Relaxed crystal structures

Sr6BiO8 (Fm-3m), relaxed in r2SCAN:
{"group": "Fm-3m", "cell": {"a": 10.247}, "sites": [["Sr", "24d", 0, 0.25, 0.25], ["Bi", "4a", 0, 0, 0], ["O", "8c", 0.25, 0.25, 0.25], ["O", "24e", 0.2218, 0, 0]]}

Zr3Fe4Si4 (Immm), relaxed in r2SCAN:
{"group": "Immm", "cell": {"a": 3.907, "b": 6.494, "c": 12.787}, "sites": [["Zr", "2a", 0, 0, 0], ["Zr", "4j", 0.5, 0, 0.3739], ["Fe", "8l", 0, 0.3146, 0.3253], ["Si", "4h", 0, 0.1907, 0.5], ["Si", "4i", 0, 0, 0.2203]]}

Sc3Fe7B2 (R-3m), relaxed in r2SCAN:
{"group": "R-3m", "cell": {"a": 4.986, "c": 21.235}, "sites": [["Sc", "3a", 0, 0, 0], ["Sc", "6c", 0, 0, 0.143], ["Fe", "3b", 0, 0, 0.5], ["Fe", "18h", 0.1666, 0.8334, 0.2622], ["B", "6c", 0, 0, 0.3326]]}

Ta5Mo4Fe (P4/mmm), relaxed in r2SCAN:
{"group": "P4/mmm", "cell": {"a": 3.199, "c": 15.869}, "sites": [["Ta", "1a", 0, 0, 0], ["Ta", "2g", 0, 0, 0.2039], ["Ta", "2g", 0, 0, 0.4051], ["Mo", "2h", 0.5, 0.5, 0.1016], ["Mo", "2h", 0.5, 0.5, 0.3057], ["Fe", "1d", 0.5, 0.5, 0.5]]}

Co9Ge4B2 (I-42m), relaxed in r2SCAN:
{"group": "I-42m", "cell": {"a": 8.666, "c": 4.269}, "sites": [["Co", "2a", 0, 0, 0], ["Co", "16j", 0.0756, 0.3006, 0.2422], ["Ge", "8i", 0.1539, 0.1539, 0.7013], ["B", "4c", 0, 0.5, 0]]}

Ta5Mo4Fe (R-3m), relaxed in r2SCAN:
{"group": "R-3m", "cell": {"a": 4.51, "c": 27.602}, "sites": [["Fe", "3a", 0, 0, 0], ["Ta", "6c", 0, 0, 0.098], ["Mo", "6c", 0, 0, 0.2006], ["Ta", "6c", 0, 0, 0.3012], ["Mo", "6c", 0, 0, 0.3985], ["Ta", "3b", 0, 0, 0.5]]}
